Relaxed structures from a DFT study of an O vacancy in amorphous In-Zn oxide (In:Zn = 1:3)

They can include metastable forms and reference structures, such as a clean host or a free molecule. Learned potentials proposed many of the starting structures, and made any amorphous part.

A periodic cell (In18O80Zn54), relaxed in r2SCAN:
152
Lattice="12.4634 0 0 0 12.4634 0 0 0 12.4634" pbc="T T T"
Zn 7.521 10.9 0.027
O 10.483 3.47 0.078
O 10.475 6.98 0.167
O 3.311 3.671 0.328
Zn 7.64 7.728 0.394
Zn 4.306 2.05 0.829
Zn 7.156 4.696 0.823
Zn 11.19 5.108 0.802
Zn 4.134 5.34 0.911
O 6.146 11.856 0.977
O 0.683 2.007 1.088
In 10.549 9.092 1.055
Zn 2.79 8.179 1.225
O 4.781 8.798 1.22
Zn 9.043 2.783 1.273
Zn 1.604 3.967 1.256
Zn 0.736 10.456 1.262
Zn 9.983 12.114 1.256
O 0.128 8.447 1.367
O 8.915 10.384 1.428
In 4.292 10.988 1.402
O 3.254 0.507 1.574
O 2.629 6.332 1.64
O 5.772 2.587 1.872
O 5.749 5.622 1.95
O 2.438 9.981 1.947
Zn 6.712 0.926 1.971
O 8.752 1.017 1.999
O 11.537 11.09 2.014
O 8.545 4.413 2.174
O 7.83 7.589 2.261
O 11.339 5.686 2.666
In 5.734 7.66 2.8
In 9.267 6.168 2.941
Zn 0.356 1.665 2.996
O 10.221 8.262 3.025
Zn 5.563 4.031 3.105
O 1.371 3.382 3.219
In 12.227 7.713 3.426
Zn 3.046 6.402 3.531
In 8.558 9.481 3.495
Zn 3.068 0.553 3.621
O 6.492 9.546 3.645
O 4.081 11.329 3.659
Zn 0.123 4.707 3.815
O 11.057 1.09 3.886
O 6.711 0.626 4.011
In 8.84 0.746 4.106
O 3.942 4.789 4.081
O 1.236 6.376 4.115
O 3.857 8.183 4.06
In 2.597 9.883 4.122
In 11.642 11.434 4.092
O 1.172 0.248 4.174
O 0.45 9.603 4.273
Zn 5.915 11.344 4.273
O 9.355 11.211 4.541
Zn 2.71 3.445 4.741
O 6.276 3.747 4.905
O 6.14 6.982 4.878
O 8.845 5.648 4.96
O 3.658 1.709 5.171
Zn 5.723 1.883 5.153
O 11.584 4.009 5.369
Zn 5.199 5.376 5.443
Zn 5.441 8.816 5.354
Zn 10.891 2.201 5.516
Zn 8.075 3.931 5.511
O 11.679 7.164 5.477
O 8.952 2.171 5.647
O 8.875 8.729 5.732
Zn 10.585 5.561 5.803
Zn 7.813 7.087 5.868
Zn 1.02 6.384 6.012
Zn 0.79 0.498 6.082
O 6.254 10.676 6.053
O 1.796 4.381 6.239
O 11.916 11.455 6.216
Zn 0.369 9.688 6.339
O 2.315 10.08 6.274
In 8.262 10.556 6.696
Zn 0.189 3.573 7.01
In 10.622 8.259 7.022
O 5.858 1.714 7.111
O 12.007 1.74 7.093
O 4.763 8.649 7.196
O 4.67 5.301 7.347
In 3.836 1.17 7.424
Zn 2.899 8.536 7.39
O 7.794 3.844 7.557
O 10.292 6.241 7.594
O 1.913 6.907 7.631
O 1.82 0.501 7.743
Zn 8.377 1.907 7.69
O 7.358 6.819 7.733
Zn 10.728 11.887 7.714
O 8.75 12.436 7.666
Zn 5.372 10.461 7.797
Zn 5.408 6.984 7.936
O 9.985 10.029 8.039
Zn 2.342 11.129 8.05
In 5.744 3.589 8.081
In 2.626 4.86 8.106
Zn 8.616 5.464 8.351
O 3.649 2.948 8.517
O 4.165 11.775 8.508
Zn 0.531 8.273 8.592
O 7.143 10.146 8.585
O 0.38 4.353 8.765
Zn 0.333 1.274 8.956
Zn 11.428 5.654 9.105
O 1.967 9.564 9.082
Zn 7.353 8.297 9.2
Zn 7.524 11.953 9.293
O 11.448 12.352 9.472
O 8.785 2.04 9.713
O 5.653 7.535 9.796
O 9.108 7.899 9.82
O 9.728 5.035 9.932
O 12.298 7.157 9.954
O 6.25 0.604 10.107
In 9.704 9.79 10.124
O 5.753 3.89 10.182
O 2.696 4.858 10.209
Zn 9.777 0.611 10.466
Zn 4.613 12.212 10.506
Zn 3.834 3.22 10.614
O 0.724 2.05 10.738
Zn 0.893 4.055 10.66
Zn 6.88 2.205 10.8
Zn 5.976 5.754 10.751
Zn 9.235 3.524 10.948
O 8.678 11.439 10.866
Zn 2.295 9.966 10.95
Zn 2.811 6.46 11.141
Zn 9.338 6.52 11.114
Zn 11.917 11.511 11.209
O 3.755 1.356 11.356
O 4.116 10.543 11.504
In 5.114 8.625 11.563
O 11.226 9.695 11.565
O 2.115 8.135 11.741
O 7.134 9.146 11.745
O 7.555 6.067 11.894
O 4.576 6.534 11.883
In 0.096 7.351 11.978
O 1.244 11.37 11.957
O 10.8 0.419 12.141
Zn 11.754 2.102 12.197
O 7.74 3.113 12.214
In 1.943 0.892 12.295
O 0.509 5.116 12.315

A periodic cell (In18O80Zn54), relaxed in HSE06:
152
Lattice="12.4634 0 0 0 12.4634 0 0 0 12.4634" pbc="T T T"
Zn 7.52 10.886 0.04
O 10.487 3.459 0.072
O 10.481 6.983 0.166
O 3.324 3.678 0.332
Zn 7.636 7.723 0.4
Zn 4.293 2.048 0.841
Zn 7.183 4.717 0.824
Zn 11.174 5.101 0.809
Zn 4.139 5.355 0.918
O 6.144 11.836 1.005
O 0.703 1.995 1.083
In 10.561 9.088 1.051
Zn 2.813 8.178 1.21
O 4.795 8.794 1.224
Zn 9.035 2.78 1.263
Zn 1.614 3.959 1.251
Zn 0.744 10.447 1.262
Zn 9.992 12.112 1.265
O 0.121 8.44 1.365
O 8.935 10.371 1.419
In 4.293 10.981 1.407
O 3.254 0.488 1.567
O 2.633 6.339 1.641
O 5.753 2.556 1.902
O 2.449 9.976 1.944
Zn 6.715 0.911 1.997
O 8.758 1.018 2.016
O 5.757 5.628 1.954
O 11.551 11.097 2.018
O 8.576 4.429 2.158
O 7.837 7.579 2.265
O 11.329 5.696 2.67
In 5.753 7.667 2.807
In 9.268 6.173 2.949
Zn 0.361 1.67 2.994
O 10.22 8.268 3.017
Zn 5.567 4.032 3.099
O 1.355 3.396 3.217
In 12.218 7.723 3.427
Zn 3.037 6.4 3.53
In 8.576 9.494 3.486
Zn 3.068 0.53 3.63
O 6.522 9.541 3.636
O 4.081 11.31 3.664
Zn 0.118 4.727 3.825
O 11.062 1.098 3.889
O 6.728 0.61 4.037
O 3.868 8.184 4.048
In 8.851 0.739 4.114
O 3.943 4.793 4.08
O 1.229 6.401 4.118
In 2.602 9.865 4.112
In 11.646 11.446 4.083
O 1.17 0.257 4.171
O 0.461 9.61 4.25
Zn 5.925 11.326 4.268
O 9.383 11.215 4.496
Zn 2.707 3.452 4.736
O 6.274 3.744 4.9
O 6.144 6.988 4.881
O 8.838 5.648 4.956
O 3.655 1.708 5.172
Zn 5.724 1.88 5.157
O 11.579 4.032 5.381
Zn 5.203 5.374 5.437
Zn 5.434 8.806 5.355
Zn 10.894 2.222 5.507
Zn 8.068 3.924 5.514
O 11.672 7.175 5.465
O 8.957 2.166 5.642
O 8.885 8.744 5.745
Zn 10.574 5.583 5.798
Zn 7.82 7.098 5.87
Zn 1.009 6.395 6.016
O 6.26 10.646 6.046
Zn 0.776 0.501 6.081
O 1.797 4.386 6.244
O 11.906 11.461 6.201
Zn 0.368 9.699 6.313
O 2.314 10.069 6.259
In 8.243 10.53 6.731
Zn 0.186 3.586 7.014
In 10.634 8.27 7.018
O 5.833 1.729 7.117
O 12.012 1.756 7.085
O 4.748 8.642 7.197
O 4.673 5.3 7.347
In 3.822 1.187 7.417
Zn 2.888 8.541 7.4
O 7.783 3.841 7.557
O 10.289 6.263 7.591
O 1.913 6.904 7.634
O 1.823 0.505 7.732
Zn 8.383 1.901 7.691
O 7.36 6.829 7.736
Zn 10.719 11.861 7.714
O 8.737 12.417 7.657
Zn 5.358 10.457 7.782
Zn 5.414 6.987 7.935
Zn 2.353 11.133 8.026
In 5.735 3.594 8.073
In 2.627 4.864 8.096
O 9.968 10.017 8.057
Zn 8.617 5.465 8.34
O 3.642 2.957 8.503
O 4.166 11.792 8.486
Zn 0.533 8.266 8.623
O 7.119 10.143 8.588
O 0.37 4.371 8.764
Zn 0.328 1.266 8.95
Zn 11.419 5.67 9.105
O 1.962 9.578 9.075
Zn 7.343 8.298 9.213
Zn 7.518 11.938 9.306
O 11.446 12.346 9.466
O 8.789 2.032 9.714
O 5.639 7.536 9.8
O 9.72 5.036 9.928
O 9.087 7.918 9.856
O 12.285 7.16 9.986
O 6.258 0.589 10.136
In 9.716 9.786 10.134
O 5.75 3.892 10.164
O 2.693 4.861 10.192
Zn 9.775 0.592 10.462
Zn 4.605 12.216 10.498
Zn 3.832 3.218 10.601
Zn 0.895 4.053 10.648
O 0.723 2.048 10.737
Zn 6.886 2.213 10.784
Zn 5.975 5.759 10.753
Zn 9.241 3.52 10.946
O 8.681 11.422 10.861
Zn 2.292 9.957 10.95
Zn 2.822 6.458 11.131
Zn 9.345 6.518 11.113
Zn 11.915 11.524 11.219
O 3.738 1.356 11.351
O 4.116 10.525 11.495
In 5.117 8.626 11.567
O 11.214 9.716 11.574
O 2.103 8.123 11.737
O 7.114 9.141 11.763
O 7.555 6.072 11.888
O 4.574 6.544 11.883
In 0.106 7.318 12.002
O 1.246 11.376 11.954
O 10.792 0.425 12.142
Zn 11.765 2.094 12.206
O 7.737 3.119 12.212
In 1.948 0.883 12.294
O 0.502 5.11 12.32
